Relaxed structures from a DFT study of interstitial H in amorphous Ga-Zn oxide (Ga:Zn = 2:1)

They can include metastable forms and reference structures, such as a clean host or a free molecule. Learned potentials proposed many of the starting structures, and made any amorphous part.

A periodic cell (Ga48HO96Zn24, charge +1), relaxed in r2SCAN:
169
Lattice="12.7739 0 0 0 12.7739 0 0 0 12.7739" pbc="T T T"
Ga 8.951 1.674 0.116
Ga 0.844 4.621 0.055
O 7.083 4.902 0.34
Ga 4.686 11.618 0.366
Ga 3.596 5.616 0.508
O 2.819 11.589 0.461
Ga 9.077 11.494 0.565
Ga 4.231 8.524 0.716
H 3.63 0.862 0.929
O 10.827 7.899 1.029
Ga 1.939 10.008 1.048
O 0.056 10.057 1.073
O 9.837 0.278 1.238
Zn 3.33 3.127 1.23
Ga 7.099 9.013 1.242
Zn 1.541 0.033 1.326
O 12.66 0.941 1.257
Ga 11.527 6.22 1.293
O 7.821 2.418 1.478
O 2.133 4.677 1.456
O 7.691 10.735 1.482
O 3.032 1.29 1.551
Ga 6.437 3.769 1.723
Zn 8.337 5.871 1.724
O 12.554 3.975 1.75
O 10.097 5.147 1.892
O 5.252 12.392 1.933
O 8.219 7.773 2.082
O 5.583 8.389 2.09
O 4.235 5.92 2.339
O 3.028 8.949 2.254
Ga 11.234 0.705 2.367
O 4.96 2.99 2.483
Ga 9.826 8.453 2.527
O 10.366 10.179 2.48
O 12.716 6.51 2.662
O 1.317 11.431 2.738
Ga 11.056 3.85 2.829
Ga 12.268 10.623 2.818
O 6.987 5.119 2.948
Zn 4.492 1.143 3.134
Ga 8.476 1.772 3.122
O 10.322 2.18 3.074
Ga 0.991 4.692 3.083
Zn 3.01 7.22 3.223
Ga 6.522 11.881 3.186
Zn 6.037 6.91 3.404
O 8.17 12.747 3.48
O 11.485 12.175 3.594
Zn 4.007 4.451 3.654
Zn 4.582 9.472 3.655
O 2.27 3.404 3.764
Zn 9.591 11.445 3.831
O 10.277 7.446 4.048
O 6.281 10.302 4.015
Ga 12.147 7.429 4.144
O 12.694 9.255 4.07
O 1.925 5.982 4.178
O 12.067 4.27 4.327
Ga 2.144 11.887 4.289
O 5.579 0.264 4.514
O 7.639 2.545 4.515
O 2.876 0.779 4.609
O 4.463 7.606 4.612
Zn 7.159 4.386 4.765
O 3.438 10.669 4.766
O 7.324 7.56 4.862
Ga 1.996 2.396 5.242
O 5.184 4.511 5.226
Ga 8.95 6.915 5.336
Zn 7.397 9.462 5.274
O 9.122 10.379 5.345
Zn 7.102 0.978 5.518
O 0.819 11.626 5.581
O 8.752 5.099 5.668
O 0.288 1.822 5.761
Ga 0.269 9.839 5.802
Ga 1.295 5.934 5.884
O 12.622 7.102 5.89
Ga 12.028 3.502 6.036
Zn 4.311 0.381 6.086
O 10.316 2.664 6.421
O 1.023 4.234 6.445
Ga 4.336 7.17 6.363
Ga 12.722 0.184 6.51
Ga 4.931 3.294 6.549
Ga 3.308 10.305 6.547
O 8.277 0.07 6.723
O 3.21 2.627 6.66
O 1.757 9.31 6.718
Ga 10.195 10.859 6.739
O 10.939 12.571 6.667
O 5.71 1.595 6.915
O 9.503 7.748 6.896
O 11.614 9.728 6.869
O 2.643 6.612 6.966
Ga 9.673 1.131 7.238
Ga 9.414 4.238 7.189
O 4.221 8.886 7.247
O 11.262 4.758 7.411
Zn 11.416 7.767 7.442
O 6.92 9.668 7.401
O 3.418 11.941 7.383
O 5.657 6.843 7.706
O 5.946 3.894 7.944
Zn 2.182 3.614 8.016
Ga 8.5 8.787 8.005
Zn 7.54 11.591 8.025
Ga 1.941 8.03 8.057
O 8.431 2.596 8.253
O 9.25 10.465 8.336
O 0.49 12.694 8.283
Ga 5.683 8.628 8.376
O 8.423 5.301 8.485
Ga 6.568 2.064 8.577
Ga 6.565 5.471 8.557
O 0.202 8.144 8.697
O 0.567 2.895 8.803
Ga 2.214 12.112 8.832
Ga 12.166 4.265 8.966
O 10.286 0.932 9.088
O 6.884 0.237 9.189
O 10.65 7.205 9.398
O 7.774 7.866 9.422
O 3.158 4.452 9.479
O 2.035 10.425 9.543
Ga 11.845 0.014 9.563
O 2.749 7.528 9.62
Ga 9.507 2.454 9.797
O 0.386 5.633 9.78
Ga 9.044 6.507 9.779
Zn 0.173 9.896 9.781
O 2.685 0.756 9.889
O 11.458 11.057 9.862
O 10.765 3.748 10.037
O 5.128 9.162 10.015
O 5.575 2.378 10.133
Ga 2.249 5.854 10.207
Ga 12.27 7.193 10.235
Zn 1.256 1.988 10.342
Zn 9.659 10.611 10.374
Zn 4.42 0.945 10.464
O 6.313 5.266 10.454
Zn 3.164 9.175 10.637
O 7.628 10.714 10.614
Zn 4.606 3.955 10.672
Ga 7.018 12.457 10.93
O 12.558 0.787 11.035
O 8.317 2.65 11.233
Ga 6.476 9.425 11.213
O 12.445 8.638 11.326
Ga 7.645 4.341 11.426
O 9.04 5.564 11.367
O 5.327 12.561 11.679
Zn 10.614 4.448 11.87
O 0.853 2.98 12.018
O 2.119 5.764 12.011
O 8.373 0.072 12.085
Zn 6.319 6.541 12.092
O 7.278 8.197 12.3
O 10.086 10.353 12.295
O 12.06 5.644 12.394
Ga 12.23 1.856 12.492
O 4.548 6.996 12.508
O 2.694 8.984 12.469
O 4.381 4.024 12.615
O 10.566 2.627 12.679
O 5.353 9.944 12.736
Ga 11.522 9.28 12.762

A periodic cell (Ga48HO96Zn24, charge +1), relaxed in HSE06:
169
Lattice="12.7739 0 0 0 12.7739 0 0 0 12.7739" pbc="T T T"
Ga 8.952 1.67 0.105
Ga 0.841 4.596 0.085
O 7.084 4.89 0.331
Ga 4.701 11.613 0.37
Ga 3.584 5.602 0.511
Ga 9.075 11.493 0.542
O 2.836 11.588 0.49
Ga 4.24 8.519 0.72
H 3.624 0.791 1.016
O 10.845 7.894 1.024
Ga 1.956 10.004 1.05
O 0.076 10.054 1.08
O 9.822 0.273 1.235
O 12.645 0.914 1.236
Zn 3.361 3.088 1.157
Ga 7.113 8.994 1.23
Zn 1.534 0.026 1.343
Ga 11.528 6.215 1.302
O 7.713 10.706 1.45
O 7.832 2.41 1.471
O 2.151 4.629 1.461
O 3.025 1.28 1.583
Ga 6.463 3.76 1.721
Zn 8.35 5.857 1.72
O 12.575 3.95 1.78
O 10.112 5.138 1.91
O 5.259 12.401 1.931
O 8.242 7.761 2.056
O 5.598 8.383 2.083
O 4.226 5.913 2.336
O 3.043 8.947 2.253
Ga 11.229 0.693 2.351
O 4.973 2.984 2.443
Ga 9.84 8.44 2.517
O 10.389 10.157 2.49
O 12.711 6.501 2.664
Ga 11.071 3.842 2.842
Ga 12.28 10.616 2.824
O 1.318 11.436 2.758
O 6.994 5.113 2.938
Zn 4.494 1.161 3.146
Ga 8.491 1.751 3.104
O 10.331 2.172 3.058
Ga 1.009 4.67 3.093
Zn 3.02 7.207 3.228
Ga 6.5 11.9 3.21
Zn 6.04 6.913 3.402
O 8.162 12.734 3.463
Zn 4.025 4.425 3.631
O 11.48 12.168 3.575
Zn 4.571 9.472 3.66
O 2.281 3.41 3.803
Zn 9.589 11.43 3.811
O 10.286 7.446 4.042
O 6.264 10.313 4.011
Ga 12.155 7.429 4.139
O 12.711 9.252 4.075
O 1.901 5.99 4.174
O 12.069 4.259 4.341
Ga 2.141 11.893 4.306
O 5.575 0.278 4.521
O 7.666 2.533 4.493
O 2.872 0.781 4.638
O 4.463 7.604 4.62
Zn 7.178 4.369 4.75
O 7.34 7.57 4.84
O 3.429 10.675 4.786
O 5.207 4.461 5.202
Ga 1.998 2.399 5.269
Ga 8.954 6.919 5.323
Zn 7.393 9.471 5.262
O 9.11 10.401 5.347
Zn 7.101 1 5.519
O 0.811 11.632 5.588
O 8.755 5.108 5.666
O 0.294 1.83 5.788
Ga 0.274 9.845 5.802
Ga 1.289 5.936 5.879
O 12.621 7.104 5.885
Ga 12.031 3.507 6.048
Zn 4.305 0.391 6.103
O 10.317 2.676 6.44
Ga 4.321 7.203 6.373
Ga 12.718 0.189 6.517
O 1.018 4.248 6.46
Ga 4.933 3.298 6.555
Ga 3.303 10.315 6.565
O 8.276 0.091 6.726
O 3.212 2.646 6.678
O 1.752 9.328 6.739
Ga 10.19 10.87 6.733
O 10.937 12.577 6.674
O 11.604 9.738 6.838
O 5.71 1.603 6.918
O 9.493 7.757 6.88
O 2.63 6.638 6.956
Ga 9.674 1.14 7.243
Ga 9.422 4.254 7.184
O 4.231 8.903 7.252
O 11.264 4.758 7.418
Zn 11.404 7.788 7.416
O 6.92 9.668 7.397
O 3.414 11.945 7.398
O 5.646 6.848 7.7
Zn 2.181 3.638 8.028
O 5.933 3.903 7.95
Ga 8.498 8.791 7.993
Zn 7.543 11.597 8.014
Ga 1.914 8.028 8.059
O 8.419 2.598 8.261
O 9.247 10.464 8.327
O 0.489 12.706 8.286
Ga 5.695 8.627 8.377
O 8.42 5.305 8.471
Ga 6.564 5.477 8.544
Ga 6.566 2.061 8.579
O 0.179 8.166 8.683
O 0.574 2.922 8.827
Ga 2.208 12.125 8.841
Ga 12.164 4.276 8.975
O 10.286 0.947 9.085
O 6.873 0.228 9.192
O 10.621 7.238 9.395
O 7.761 7.858 9.393
O 3.141 4.495 9.486
Ga 11.837 0.022 9.555
O 2.706 7.539 9.627
O 2.028 10.449 9.563
Ga 9.501 2.462 9.792
O 0.36 5.66 9.79
Ga 9.032 6.509 9.769
Zn 0.174 9.914 9.798
O 11.453 11.069 9.848
O 2.689 0.757 9.901
O 10.757 3.752 10.026
O 5.134 9.158 10.012
O 5.559 2.373 10.116
Ga 2.22 5.871 10.238
Ga 12.247 7.225 10.203
Zn 1.253 1.984 10.348
O 6.324 5.265 10.441
Zn 9.666 10.601 10.374
Zn 4.428 0.927 10.474
Zn 4.608 3.966 10.634
Zn 3.163 9.183 10.633
O 7.632 10.704 10.627
Ga 7.025 12.446 10.925
O 12.551 0.787 11.024
O 8.318 2.657 11.229
Ga 6.467 9.428 11.22
O 9.038 5.56 11.349
O 12.437 8.64 11.322
Ga 7.646 4.344 11.419
O 5.341 12.548 11.682
Zn 10.614 4.442 11.861
O 0.854 2.964 12.035
O 2.095 5.761 12.037
O 8.381 0.074 12.068
Zn 6.296 6.527 12.085
O 7.257 8.183 12.287
O 10.112 10.361 12.297
O 12.058 5.604 12.428
Ga 12.227 1.842 12.484
O 4.533 6.986 12.522
O 2.711 8.995 12.473
O 4.368 4.035 12.575
O 10.565 2.611 12.658
O 5.352 9.942 12.737
Ga 11.537 9.282 12.771

A periodic cell (Ga48HO96Zn24, charge +1), relaxed in r2SCAN:
169
Lattice="12.7739 0 0 0 12.7739 0 0 0 12.7739" pbc="T T T"
O 5.329 9.998 0.034
Ga 0.884 4.577 0.081
Ga 8.932 1.726 0.162
O 7.123 4.933 0.326
Ga 4.596 11.726 0.332
H 6.981 0.254 0.419
O 2.787 11.559 0.492
Ga 3.619 5.571 0.55
Ga 4.223 8.53 0.726
O 9.872 0.182 1.009
Zn 3.423 2.932 1.043
O 10.858 7.883 1.047
Ga 9.372 11.163 0.975
O 0.059 10.018 1.1
Ga 1.943 10.003 1.059
O 12.682 0.877 1.204
Ga 11.553 6.191 1.283
Ga 7.071 8.986 1.255
Zn 1.683 0.158 1.399
O 7.898 2.508 1.548
O 2.204 4.57 1.457
O 7.716 10.684 1.538
O 5.635 12.536 1.634
O 3.156 1.239 1.654
Ga 6.483 3.833 1.724
Zn 8.383 5.875 1.716
O 12.597 3.957 1.757
O 10.127 5.123 1.883
O 8.239 7.77 2.057
O 5.573 8.381 2.121
Ga 11.214 0.684 2.241
O 3.029 8.948 2.27
O 4.253 5.911 2.375
O 10.301 10.223 2.434
O 5.041 3.041 2.45
Ga 9.84 8.434 2.524
O 12.736 6.502 2.639
Ga 11.092 3.828 2.82
Ga 12.337 10.658 2.822
O 1.326 11.447 2.751
Zn 4.603 1.119 2.888
O 10.35 2.143 3.007
O 7.038 5.159 2.962
Ga 1.051 4.661 3.078
Ga 6.623 11.859 3.062
Ga 8.503 1.823 3.185
Zn 3.032 7.215 3.239
Zn 6.016 6.886 3.414
O 8.26 12.762 3.405
O 11.464 12.188 3.517
Zn 4.022 4.365 3.607
Zn 4.592 9.478 3.666
O 2.274 3.429 3.86
O 10.287 7.459 4.042
O 6.283 10.354 4.003
Zn 9.657 11.532 4.004
Ga 12.166 7.405 4.12
O 12.622 9.267 4.068
O 1.893 6.017 4.171
O 5.575 0.275 4.35
O 12.056 4.269 4.329
Ga 2.126 11.882 4.319
O 7.696 2.556 4.598
O 4.475 7.625 4.637
O 2.808 0.739 4.767
Zn 7.146 4.394 4.772
O 7.333 7.588 4.848
O 3.45 10.676 4.777
O 5.193 4.505 5.216
Ga 1.994 2.369 5.287
Ga 8.948 6.927 5.328
Zn 7.392 9.482 5.251
O 9.15 10.358 5.384
Zn 7.028 0.963 5.469
O 0.753 11.589 5.56
O 8.747 5.116 5.658
O 0.265 1.831 5.784
Ga 0.255 9.794 5.814
Ga 1.301 5.946 5.883
O 12.632 7.132 5.877
Zn 4.314 0.344 6.003
Ga 12.026 3.513 6.038
O 10.316 2.667 6.414
Ga 4.348 7.166 6.379
Ga 12.699 0.176 6.488
Ga 4.91 3.294 6.537
O 0.981 4.278 6.488
Ga 3.317 10.288 6.555
O 10.904 12.556 6.619
O 8.243 0.075 6.656
O 3.192 2.684 6.699
O 1.768 9.285 6.697
Ga 10.219 10.826 6.799
O 5.677 1.571 6.88
O 9.507 7.751 6.889
O 11.634 9.708 6.933
O 2.659 6.599 6.973
Ga 9.639 1.13 7.196
Ga 9.406 4.24 7.167
O 4.21 8.87 7.294
O 11.235 4.783 7.404
Zn 11.423 7.721 7.443
O 6.911 9.67 7.4
O 3.434 11.92 7.385
O 5.673 6.843 7.722
O 5.944 3.874 7.936
Zn 2.169 3.658 8.036
Ga 8.492 8.781 7.992
Zn 7.552 11.595 7.975
Ga 1.982 8.027 8.066
O 8.426 2.599 8.221
O 0.447 12.635 8.255
Ga 5.691 8.628 8.412
O 9.227 10.463 8.367
Ga 6.562 2.054 8.541
O 8.428 5.294 8.479
Ga 6.574 5.454 8.547
O 0.231 8.114 8.682
O 0.541 2.89 8.758
Ga 2.193 12.092 8.797
Ga 12.167 4.276 8.938
O 10.247 0.897 9.055
O 6.983 0.256 9.162
O 10.679 7.186 9.387
O 7.798 7.868 9.42
O 3.175 4.462 9.491
O 2.019 10.405 9.517
Ga 11.81 12.753 9.531
O 2.774 7.527 9.642
Zn 0.153 9.877 9.732
O 2.6 0.771 9.822
Ga 9.521 2.455 9.751
O 0.415 5.607 9.779
Ga 9.063 6.506 9.762
O 11.426 11.026 9.88
O 10.787 3.726 10.025
O 5.15 9.208 10.04
O 5.583 2.334 10.12
Ga 2.275 5.857 10.245
Ga 12.305 7.165 10.215
Zn 1.193 1.992 10.302
Zn 4.306 1.008 10.418
O 6.34 5.252 10.447
Zn 9.636 10.592 10.433
Zn 4.641 3.95 10.647
Zn 3.155 9.195 10.649
O 7.657 10.82 10.764
Ga 6.855 12.495 10.89
O 12.498 0.792 10.983
O 8.374 2.651 11.223
O 9.082 5.562 11.349
O 12.505 8.603 11.304
Ga 6.436 9.533 11.293
Ga 7.686 4.35 11.422
O 5.108 12.395 11.449
Zn 10.651 4.424 11.857
O 0.841 2.961 11.993
O 2.134 5.75 12.045
Zn 6.315 6.562 12.056
O 7.249 8.233 12.293
O 10.132 10.273 12.333
O 7.621 0.405 12.45
O 12.091 5.613 12.394
Ga 12.238 1.82 12.47
O 2.685 8.964 12.475
O 4.422 4.024 12.577
O 4.557 6.978 12.554
O 10.578 2.612 12.711
Ga 11.596 9.208 12.742

A periodic cell (Ga48HO96Zn24, charge +1), relaxed in HSE06:
169
Lattice="12.7739 0 0 0 12.7739 0 0 0 12.7739" pbc="T T T"
O 5.33 9.99 0.033
Ga 0.88 4.564 0.096
Ga 8.936 1.722 0.157
O 7.125 4.921 0.317
Ga 4.604 11.713 0.335
H 6.994 0.249 0.408
Ga 3.613 5.557 0.548
O 2.799 11.546 0.511
Ga 4.232 8.521 0.727
O 9.868 0.172 1.007
Zn 3.422 2.926 1.033
Ga 9.38 11.151 0.976
O 10.875 7.874 1.051
O 0.077 10.008 1.109
Ga 1.957 9.988 1.054
O 12.68 0.861 1.193
Ga 7.079 8.972 1.249
Ga 11.555 6.18 1.3
Zn 1.689 0.151 1.407
O 7.909 2.498 1.545
O 2.204 4.557 1.461
O 7.727 10.664 1.527
O 5.648 12.521 1.628
O 3.161 1.235 1.651
Ga 6.503 3.826 1.719
Zn 8.391 5.864 1.715
O 12.607 3.949 1.784
O 10.135 5.117 1.909
O 8.256 7.761 2.034
O 5.583 8.373 2.114
Ga 11.216 0.674 2.228
O 3.04 8.939 2.265
O 5.055 3.037 2.422
O 4.247 5.9 2.369
O 10.307 10.21 2.428
Ga 9.847 8.427 2.515
O 12.728 6.5 2.652
Ga 11.102 3.82 2.836
Ga 12.355 10.655 2.825
O 1.33 11.455 2.768
Zn 4.629 1.119 2.858
O 10.359 2.134 2.994
O 7.043 5.153 2.952
Ga 1.061 4.65 3.086
Ga 6.62 11.86 3.067
Ga 8.518 1.804 3.172
Zn 3.042 7.198 3.241
Zn 6.021 6.887 3.413
O 8.261 12.751 3.393
O 11.462 12.177 3.498
Zn 4.04 4.347 3.597
Zn 4.582 9.475 3.672
O 2.28 3.431 3.878
O 10.291 7.47 4.041
O 6.272 10.356 3.996
Zn 9.659 11.519 3.988
Ga 12.167 7.415 4.121
O 12.632 9.271 4.074
O 1.88 6.017 4.169
O 5.58 0.277 4.343
O 12.055 4.258 4.344
Ga 2.123 11.886 4.335
O 7.724 2.544 4.582
O 4.474 7.62 4.643
O 2.798 0.737 4.791
Zn 7.168 4.376 4.757
O 7.345 7.596 4.831
O 3.439 10.678 4.794
O 5.217 4.462 5.196
Zn 7.388 9.489 5.244
Ga 1.997 2.37 5.3
Ga 8.95 6.931 5.32
O 9.139 10.379 5.389
Zn 7.028 0.975 5.466
O 0.744 11.598 5.566
O 8.751 5.125 5.658
O 0.271 1.84 5.807
Ga 0.257 9.805 5.816
Ga 1.294 5.949 5.877
O 12.632 7.138 5.873
Zn 4.314 0.346 6.005
Ga 12.03 3.518 6.051
O 10.317 2.678 6.439
Ga 4.335 7.195 6.389
Ga 12.695 0.184 6.495
Ga 4.913 3.293 6.538
O 0.974 4.294 6.501
Ga 3.312 10.297 6.57
O 10.902 12.565 6.63
O 8.242 0.092 6.664
O 3.193 2.706 6.702
O 1.762 9.305 6.719
Ga 10.211 10.84 6.798
O 5.676 1.574 6.879
O 9.496 7.76 6.878
O 11.621 9.718 6.906
O 2.645 6.625 6.962
Ga 9.637 1.14 7.205
Ga 9.414 4.256 7.164
O 4.224 8.887 7.291
O 11.238 4.785 7.413
Zn 11.41 7.743 7.424
O 6.913 9.67 7.4
O 3.429 11.924 7.396
O 5.661 6.846 7.721
O 5.938 3.878 7.935
Zn 2.171 3.676 8.041
Ga 8.492 8.787 7.986
Zn 7.555 11.601 7.972
Ga 1.951 8.025 8.065
O 8.414 2.598 8.233
O 0.443 12.648 8.259
Ga 5.701 8.627 8.41
O 9.226 10.462 8.362
Ga 6.557 2.05 8.541
O 8.422 5.297 8.466
Ga 6.569 5.455 8.538
O 0.207 8.139 8.673
O 0.551 2.918 8.779
Ga 2.187 12.106 8.803
Ga 12.165 4.287 8.946
O 10.246 0.909 9.057
O 6.965 0.248 9.167
O 10.653 7.212 9.383
O 7.788 7.862 9.399
O 3.163 4.499 9.495
O 2.013 10.433 9.539
Ga 11.803 12.762 9.529
O 2.736 7.538 9.641
Ga 9.514 2.462 9.749
O 2.603 0.775 9.829
O 0.392 5.634 9.787
Ga 9.051 6.506 9.752
Zn 0.156 9.896 9.758
O 11.42 11.039 9.877
O 10.78 3.729 10.016
O 5.158 9.202 10.037
O 5.561 2.332 10.1
Ga 12.283 7.194 10.187
Zn 1.19 1.99 10.308
Ga 2.251 5.871 10.264
Zn 4.313 0.984 10.425
O 6.348 5.249 10.436
Zn 9.642 10.585 10.442
Zn 4.635 3.955 10.628
Zn 3.156 9.202 10.64
O 7.658 10.812 10.774
Ga 6.86 12.483 10.89
O 12.494 0.794 10.977
O 8.377 2.656 11.224
O 9.079 5.556 11.332
O 12.496 8.603 11.304
Ga 6.432 9.53 11.295
Ga 7.686 4.35 11.414
O 5.118 12.384 11.458
Zn 10.652 4.418 11.848
O 0.839 2.953 12.008
O 2.119 5.746 12.059
Zn 6.301 6.551 12.05
O 7.233 8.224 12.287
O 10.151 10.267 12.34
O 7.623 0.41 12.439
O 12.086 5.582 12.427
Ga 12.239 1.81 12.468
O 2.701 8.965 12.473
O 4.401 4.021 12.557
O 4.549 6.967 12.563
O 10.578 2.594 12.695
Ga 11.608 9.202 12.755

A periodic cell (Ga48HO96Zn24, charge +1), relaxed in r2SCAN:
169
Lattice="12.7739 0 0 0 12.7739 0 0 0 12.7739" pbc="T T T"
Ga 8.949 1.659 0.12
Ga 0.885 4.587 0.064
O 7.109 4.882 0.333
O 2.594 11.598 0.303
Ga 3.618 5.606 0.54
H 5.925 10.56 0.489
Ga 9.068 11.467 0.526
Ga 4.237 12.405 0.5
Ga 4.265 8.585 0.719
Zn 3.406 2.961 1.035
O 10.838 7.859 1.012
Ga 1.926 10.016 1.017
O 0.045 10 1.089
O 9.839 0.239 1.219
Zn 1.562 0.144 1.326
O 12.649 0.982 1.286
O 3.254 1.121 1.297
Ga 11.562 6.187 1.288
Ga 7.24 8.865 1.254
O 7.644 10.64 1.303
O 2.213 4.559 1.436
O 7.818 2.397 1.481
Ga 6.426 3.747 1.7
Zn 8.372 5.768 1.734
O 12.592 3.975 1.756
O 10.141 5.109 1.897
O 8.294 7.665 2.123
O 5.639 8.433 2.057
O 5.169 12.226 2.056
O 3.057 8.984 2.249
Ga 11.22 0.675 2.365
O 4.245 5.943 2.361
O 4.952 2.975 2.454
Ga 9.893 8.397 2.545
O 10.344 10.145 2.472
O 12.751 6.506 2.647
O 1.3 11.464 2.715
Ga 11.091 3.811 2.836
Ga 12.271 10.612 2.81
O 6.976 5.092 2.938
Zn 4.39 1.133 3.084
Ga 8.465 1.749 3.128
O 10.316 2.155 3.068
Ga 1.047 4.665 3.065
Zn 3.015 7.248 3.227
Ga 6.436 11.934 3.346
Zn 6.013 6.894 3.393
O 8.14 12.714 3.443
Zn 4.019 4.407 3.603
Zn 4.587 9.516 3.622
O 11.457 12.143 3.591
O 2.283 3.395 3.788
Zn 9.564 11.411 3.816
O 10.318 7.414 4.075
Ga 12.192 7.402 4.146
O 12.699 9.245 4.066
O 6.273 10.313 4.088
O 1.935 5.986 4.165
O 12.083 4.25 4.333
Ga 2.121 11.891 4.271
O 7.673 2.536 4.537
O 5.543 0.357 4.557
O 2.844 0.788 4.587
O 4.475 7.637 4.601
Zn 7.159 4.375 4.759
O 7.33 7.547 4.847
O 3.426 10.686 4.751
O 5.182 4.497 5.204
Ga 1.98 2.405 5.263
Ga 8.954 6.907 5.338
Zn 7.396 9.437 5.306
O 9.108 10.378 5.354
Zn 7.085 1.025 5.577
O 0.805 11.624 5.576
O 8.751 5.094 5.672
O 0.278 1.816 5.775
Ga 0.26 9.837 5.798
Ga 1.322 5.917 5.878
O 12.648 7.084 5.897
Ga 12.031 3.497 6.043
Zn 4.263 0.439 6.112
Ga 4.347 7.187 6.347
O 10.316 2.663 6.44
O 1.049 4.215 6.44
Ga 12.712 0.176 6.513
Ga 3.297 10.318 6.527
Ga 4.932 3.311 6.551
O 3.222 2.594 6.67
O 1.754 9.311 6.704
Ga 10.186 10.855 6.742
O 10.926 12.566 6.666
O 8.252 0.078 6.763
O 9.493 7.751 6.9
O 11.604 9.72 6.863
O 5.705 1.616 6.952
O 2.664 6.614 6.957
Ga 9.669 1.126 7.246
Ga 9.423 4.243 7.194
O 4.204 8.899 7.245
O 11.277 4.758 7.41
Zn 11.418 7.758 7.432
O 6.915 9.67 7.424
O 3.405 11.95 7.373
O 5.673 6.869 7.694
O 5.96 3.927 7.926
Zn 2.196 3.603 8.028
Ga 1.954 8.033 8.046
Ga 8.495 8.788 8.017
Zn 7.523 11.607 8.086
O 8.432 2.599 8.27
O 9.24 10.472 8.343
O 0.485 12.689 8.284
Ga 5.657 8.646 8.373
O 8.441 5.318 8.484
Ga 6.584 5.496 8.543
Ga 6.579 2.086 8.591
O 0.212 8.144 8.681
O 0.576 2.891 8.804
Ga 2.213 12.111 8.827
Ga 12.178 4.263 8.969
O 10.279 0.917 9.094
O 6.801 0.239 9.238
O 10.667 7.194 9.387
O 3.166 4.473 9.472
O 7.806 7.888 9.464
O 2.04 10.422 9.527
Ga 11.842 0.003 9.562
O 2.748 7.538 9.621
Ga 9.518 2.444 9.807
O 0.401 5.631 9.779
Ga 9.062 6.511 9.794
Zn 0.179 9.893 9.772
O 11.46 11.045 9.847
O 2.694 0.771 9.855
O 10.779 3.736 10.035
O 5.135 9.134 10.033
O 5.606 2.445 10.134
Ga 2.257 5.867 10.221
Ga 12.289 7.194 10.216
Zn 1.25 1.968 10.341
Zn 4.424 1.029 10.406
O 6.342 5.288 10.442
Zn 9.655 10.619 10.362
Zn 3.159 9.194 10.641
O 7.602 10.748 10.614
Zn 4.628 4.015 10.651
O 12.548 0.777 11.036
Ga 6.934 12.472 10.995
O 8.325 2.642 11.235
Ga 6.526 9.391 11.181
O 12.467 8.627 11.319
Ga 7.661 4.336 11.413
O 9.064 5.55 11.367
O 5.263 12.745 11.774
Zn 10.635 4.436 11.87
O 0.864 2.953 12.017
O 2.144 5.753 12.028
O 8.345 0.069 12.089
Zn 6.297 6.504 12.097
O 7.283 8.153 12.286
O 10.097 10.329 12.268
O 12.094 5.608 12.394
Ga 12.227 1.845 12.493
O 2.729 8.977 12.472
O 4.454 4.064 12.593
O 4.559 7.016 12.552
O 5.335 10.079 12.642
O 10.563 2.615 12.681
Ga 11.525 9.252 12.751
